Relaxed structures from a DFT study of Si in place of Al paired with C in place of N at the 180° domain wall on (21-30) in wurtzite AlN

They can include metastable forms and reference structures, such as a clean host or a free molecule. Learned potentials proposed many of the starting structures, and made any amorphous part.

The defect with the wall at one place (Al107CN107Si), relaxed in r2SCAN+rVV10:
216
Lattice="9.9454 0 0 0 8.2116 0 -0.0002 2.931 27.5021" pbc="T T T"
N 2.643 0.238 0.374
Al 4.557 0.25 0.38
N 7.616 0.238 0.374
Al 9.531 0.249 0.38
N 0.156 1.982 0.715
Al 2.071 1.969 0.718
N 5.129 1.982 0.715
Al 7.044 1.968 0.717
N 2.639 5.524 1.397
Al 4.559 5.527 1.405
N 7.612 5.524 1.396
Al 9.533 5.527 1.406
N 0.17 7.277 1.712
Al 2.056 7.27 1.703
N 5.142 7.277 1.711
Al 7.029 7.27 1.702
N 2.653 2.587 2.39
Al 4.544 2.586 2.385
N 7.626 2.587 2.389
Al 9.517 2.586 2.386
N 0.168 4.339 2.732
Al 2.059 4.344 2.724
N 5.14 4.339 2.729
Al 7.032 4.344 2.722
N 2.649 7.864 3.402
Al 4.546 7.866 3.406
N 7.622 7.864 3.401
Al 9.519 7.866 3.408
N 0.164 1.413 3.745
Al 2.062 1.411 3.745
N 5.136 1.413 3.742
Al 7.034 1.41 3.743
N 2.65 4.928 4.421
Al 4.547 4.929 4.422
N 7.623 4.928 4.418
Al 9.52 4.928 4.427
N 0.164 6.689 4.76
Al 2.063 6.69 4.757
N 5.136 6.689 4.756
Al 7.036 6.689 4.755
N 2.65 1.998 5.437
Al 4.548 1.997 5.435
N 7.623 1.997 5.434
Al 9.521 1.997 5.439
N 0.165 3.757 5.783
Al 2.062 3.757 5.777
N 5.137 3.757 5.774
Al 7.036 3.757 5.771
N 7.624 7.275 6.449
N 2.651 7.276 6.452
Al 4.549 7.276 6.451
Al 9.521 7.276 6.454
N 0.165 0.825 6.796
Al 2.063 0.824 6.792
N 5.137 0.824 6.788
Al 7.035 0.823 6.787
N 2.649 4.344 7.47
Al 4.548 4.344 7.466
N 7.626 4.343 7.46
Al 9.522 4.344 7.479
N 0.165 6.107 7.814
Al 2.063 6.105 7.808
N 5.137 6.103 7.805
Al 7.037 6.101 7.804
N 2.652 1.412 8.485
Al 4.551 1.411 8.483
N 7.623 1.41 8.477
Al 9.519 1.412 8.489
N 0.168 3.168 8.844
Al 2.065 3.17 8.825
N 5.136 3.172 8.817
Al 7.035 3.171 8.812
N 2.651 6.693 9.501
Al 4.551 6.69 9.499
N 7.626 6.688 9.495
Al 9.52 6.697 9.506
N 5.136 8.449 9.836
Al 7.036 8.446 9.832
Al 2.066 8.453 9.841
N 0.168 8.464 9.855
N 2.65 3.76 10.517
Al 4.554 3.759 10.512
N 7.628 3.762 10.489
Al 9.514 3.765 10.531
N 0.167 5.518 10.859
Al 2.066 5.519 10.854
N 5.139 5.519 10.855
Al 7.04 5.518 10.86
N 2.649 9.039 11.536
Al 4.554 9.04 11.532
N 7.63 9.031 11.511
Al 9.517 9.036 11.552
Al 2.098 2.593 11.883
N 5.134 2.585 11.855
Al 7.042 2.589 11.859
N 0.179 2.616 11.961
N 2.651 6.103 12.548
Al 4.556 6.112 12.548
N 7.627 6.135 12.545
Al 9.511 6.093 12.543
N 0.168 7.848 12.895
Al 2.066 7.859 12.885
N 5.138 7.872 12.89
Al 7.038 7.884 12.886
N 2.703 3.179 13.559
Al 4.598 3.176 13.567
C 7.71 3.182 13.565
Si 9.495 3.169 13.569
N 0.183 4.836 13.885
Al 2.095 4.915 13.901
N 5.138 4.948 13.906
Al 7.039 4.948 13.911
N 2.66 8.449 14.577
N 7.634 8.442 14.598
Al 4.55 8.456 14.591
Al 9.511 8.466 14.574
N 0.186 2.048 14.81
Al 2.127 1.999 14.874
N 5.113 1.987 14.912
Al 7.047 1.99 14.9
N 2.638 5.529 15.575
Al 4.56 5.547 15.577
Al 9.525 5.54 15.568
N 7.623 5.557 15.593
N 0.169 7.28 15.891
Al 2.081 7.264 15.906
N 5.124 7.278 15.925
Al 7.042 7.272 15.924
Al 0.26 2.607 16.65
N 2.167 2.579 16.658
Al 5.229 2.595 16.683
N 7.133 2.581 16.696
Al 2.742 4.314 17.008
N 4.653 4.329 17.009
Al 7.71 4.315 17.002
N 9.633 4.329 16.996
Al 0.255 7.869 17.685
N 2.173 7.867 17.686
Al 5.224 7.876 17.704
N 7.142 7.876 17.702
Al 2.754 9.613 17.994
N 4.636 9.623 18.012
Al 7.728 9.618 18.003
N 9.62 9.624 17.977
Al 0.267 4.93 18.671
N 2.158 4.931 18.678
Al 5.243 4.932 18.678
N 7.134 4.934 18.681
Al 2.753 6.687 19.014
N 4.644 6.684 19.025
Al 7.725 6.689 19.015
N 9.618 6.686 19.013
Al 0.266 10.21 19.687
N 2.161 10.208 19.69
Al 5.241 10.211 19.702
N 7.139 10.208 19.703
Al 2.752 3.754 20.033
N 4.65 3.758 20.035
Al 7.724 3.756 20.034
N 9.622 3.756 20.027
Al 0.266 7.273 20.71
N 2.163 7.272 20.71
Al 5.239 7.273 20.717
N 7.137 7.272 20.715
Al 2.75 9.033 21.045
N 9.623 9.034 21.041
N 4.649 9.033 21.051
Al 7.724 9.033 21.051
Al 0.265 4.34 21.723
N 2.163 4.341 21.724
Al 5.238 4.341 21.728
N 7.136 4.342 21.727
Al 2.751 6.1 22.065
N 4.649 6.1 22.068
Al 7.725 6.1 22.067
N 9.623 6.099 22.063
Al 0.265 9.619 22.741
N 2.164 9.619 22.742
Al 5.237 9.619 22.746
N 7.137 9.619 22.746
Al 2.753 3.168 23.077
N 4.65 3.169 23.081
Al 7.726 3.168 23.078
N 9.623 3.168 23.078
Al 0.266 6.686 23.756
N 2.164 6.684 23.758
Al 5.239 6.686 23.759
N 7.137 6.684 23.76
Al 2.754 8.442 24.093
N 4.651 8.444 24.1
Al 7.727 8.442 24.095
N 9.624 8.445 24.097
Al 0.268 3.752 24.777
N 2.16 3.757 24.771
Al 5.241 3.752 24.779
N 7.133 3.757 24.772
Al 2.756 5.511 25.116
N 4.647 5.509 25.113
Al 7.729 5.51 25.117
N 9.62 5.509 25.111
Al 0.271 9.038 25.797
N 2.158 9.031 25.789
Al 5.244 9.038 25.799
N 7.131 9.031 25.79
Al 2.74 10.781 26.096
N 4.661 10.784 26.104
Al 7.714 10.781 26.096
N 9.634 10.784 26.104
Al 0.256 6.127 26.784
N 2.172 6.114 26.786
Al 5.229 6.128 26.784
N 7.145 6.114 26.787
Al 2.742 7.847 27.12
Al 7.716 7.847 27.121
N 4.657 7.859 27.126
N 9.631 7.859 27.126

The defect with the wall at one place (Al107CN107Si), relaxed in r2SCAN+rVV10:
216
Lattice="9.9454 0 0 0 8.2116 0 -0.0002 2.931 27.5021" pbc="T T T"
N 2.643 0.238 0.375
Al 4.558 0.25 0.38
N 7.617 0.237 0.374
Al 9.531 0.249 0.381
N 0.157 1.982 0.715
Al 2.072 1.969 0.717
N 5.129 1.982 0.714
Al 7.045 1.968 0.717
N 2.639 5.524 1.397
Al 4.56 5.527 1.405
N 7.613 5.524 1.396
Al 9.533 5.527 1.406
N 0.17 7.277 1.713
Al 2.057 7.27 1.703
N 5.143 7.277 1.711
Al 7.03 7.27 1.702
N 2.653 2.587 2.389
Al 4.544 2.586 2.384
N 7.626 2.587 2.388
Al 9.517 2.586 2.386
N 0.168 4.339 2.732
Al 2.059 4.344 2.724
N 5.14 4.339 2.729
Al 7.032 4.344 2.721
N 2.649 7.864 3.402
Al 4.546 7.866 3.406
N 7.622 7.863 3.401
Al 9.518 7.866 3.408
N 0.163 1.413 3.745
Al 2.061 1.411 3.744
N 5.136 1.413 3.741
Al 7.034 1.41 3.742
N 2.649 4.928 4.421
Al 4.546 4.929 4.422
N 7.623 4.928 4.418
Al 9.519 4.928 4.427
N 0.163 6.689 4.76
Al 2.062 6.69 4.757
N 5.136 6.689 4.756
Al 7.035 6.689 4.754
N 2.649 1.998 5.437
Al 4.547 1.997 5.435
N 7.623 1.997 5.433
Al 9.52 1.997 5.439
N 0.164 3.756 5.783
Al 2.061 3.757 5.777
N 5.136 3.756 5.773
Al 7.035 3.757 5.77
N 7.622 7.275 6.449
N 2.649 7.276 6.452
Al 4.548 7.276 6.45
Al 9.52 7.276 6.454
N 0.164 0.825 6.796
Al 2.062 0.825 6.791
N 5.136 0.824 6.787
Al 7.034 0.823 6.786
N 2.648 4.344 7.47
Al 4.546 4.344 7.466
N 7.625 4.343 7.459
Al 9.521 4.344 7.479
N 0.164 6.106 7.814
Al 2.061 6.105 7.808
N 5.136 6.103 7.805
Al 7.035 6.101 7.804
N 2.65 1.412 8.484
Al 4.549 1.411 8.481
N 7.622 1.41 8.476
Al 9.517 1.413 8.488
N 0.166 3.168 8.845
Al 2.063 3.17 8.826
N 5.134 3.172 8.817
Al 7.033 3.171 8.811
N 2.649 6.692 9.502
Al 4.549 6.69 9.499
N 7.623 6.687 9.494
Al 9.518 6.697 9.506
N 5.134 8.449 9.834
Al 7.034 8.445 9.829
Al 2.064 8.453 9.839
N 0.166 8.464 9.854
N 2.647 3.76 10.518
Al 4.551 3.76 10.512
N 7.626 3.763 10.487
Al 9.512 3.766 10.531
N 0.165 5.519 10.86
Al 2.063 5.52 10.855
N 5.137 5.52 10.856
Al 7.038 5.518 10.86
N 2.646 9.039 11.532
Al 4.55 9.039 11.527
N 7.628 9.031 11.507
Al 9.513 9.036 11.55
Al 2.098 2.591 11.886
N 5.13 2.583 11.854
Al 7.039 2.587 11.857
N 0.177 2.615 11.963
N 7.625 6.137 12.546
Al 9.511 6.093 12.547
N 2.649 6.105 12.55
Al 4.555 6.111 12.551
N 0.167 7.852 12.892
Al 2.064 7.864 12.884
N 5.135 7.875 12.886
Al 7.035 7.888 12.884
N 2.694 3.17 13.564
Al 4.598 3.175 13.563
C 7.701 3.175 13.564
Si 9.489 3.175 13.562
N 0.176 4.839 13.886
Al 2.097 4.913 13.896
N 5.13 4.95 13.909
Al 7.038 4.946 13.903
N 7.629 8.441 14.594
N 2.653 8.457 14.575
Al 4.55 8.451 14.587
Al 9.509 8.457 14.571
N 0.177 2.057 14.842
Al 2.092 2.008 14.908
N 5.134 1.988 14.931
Al 7.034 1.996 14.932
N 2.654 5.514 15.593
Al 4.545 5.526 15.606
N 7.635 5.537 15.615
Al 9.509 5.518 15.602
N 0.166 7.272 15.886
Al 2.084 7.267 15.897
N 5.119 7.272 15.918
Al 7.043 7.27 15.915
N 2.635 2.596 16.592
Al 4.558 2.611 16.594
N 7.615 2.593 16.62
Al 9.519 2.625 16.576
N 0.161 4.346 16.924
Al 2.074 4.33 16.926
N 5.127 4.343 16.933
Al 7.044 4.33 16.922
Al 0.261 7.869 17.678
N 2.174 7.858 17.679
Al 5.227 7.879 17.695
N 7.141 7.868 17.694
Al 2.74 9.592 18.025
N 4.653 9.609 18.028
Al 7.723 9.593 18.034
N 9.646 9.607 18.001
Al 0.255 4.94 18.709
N 2.175 4.936 18.703
Al 5.23 4.941 18.713
N 7.147 4.937 18.706
Al 2.759 6.681 19.01
N 4.645 6.689 19.022
Al 7.729 6.682 19.011
N 9.618 6.69 19.012
Al 0.273 10.209 19.684
N 2.162 10.21 19.697
Al 5.245 10.21 19.695
N 7.137 10.21 19.704
Al 2.757 3.755 20.029
N 4.648 3.752 20.037
Al 7.728 3.757 20.029
N 9.621 3.75 20.031
Al 0.27 7.278 20.71
N 2.166 7.276 20.708
Al 5.243 7.278 20.716
N 7.14 7.275 20.712
N 9.626 9.037 21.045
Al 2.755 9.033 21.051
N 4.653 9.036 21.053
Al 7.727 9.033 21.055
Al 0.269 4.338 21.727
N 2.165 4.339 21.725
Al 5.242 4.34 21.731
N 7.139 4.34 21.727
Al 2.753 6.1 22.062
N 4.652 6.1 22.065
Al 7.726 6.1 22.063
N 9.626 6.099 22.06
Al 0.267 9.62 22.743
N 2.166 9.62 22.744
Al 5.24 9.62 22.747
N 7.139 9.62 22.747
Al 2.755 3.169 23.078
N 4.652 3.169 23.083
Al 7.728 3.169 23.079
N 9.625 3.168 23.08
Al 0.268 6.686 23.755
N 2.166 6.684 23.757
Al 5.241 6.686 23.758
N 7.139 6.684 23.758
Al 2.756 8.442 24.094
N 4.653 8.444 24.1
Al 7.729 8.442 24.095
N 9.626 8.444 24.098
Al 0.27 3.752 24.778
N 2.161 3.757 24.772
Al 5.243 3.753 24.78
N 7.134 3.757 24.773
Al 2.757 5.511 25.116
N 4.648 5.51 25.112
Al 7.73 5.511 25.116
N 9.621 5.509 25.11
Al 0.273 9.037 25.798
N 2.159 9.031 25.789
Al 5.245 9.038 25.799
N 7.132 9.031 25.79
Al 2.742 10.781 26.096
N 4.662 10.784 26.105
Al 7.715 10.781 26.096
N 9.635 10.784 26.104
Al 0.257 6.128 26.783
N 2.173 6.114 26.786
Al 5.23 6.128 26.784
N 7.146 6.115 26.786
Al 2.743 7.847 27.121
Al 7.717 7.846 27.121
N 4.658 7.859 27.127
N 9.631 7.859 27.127
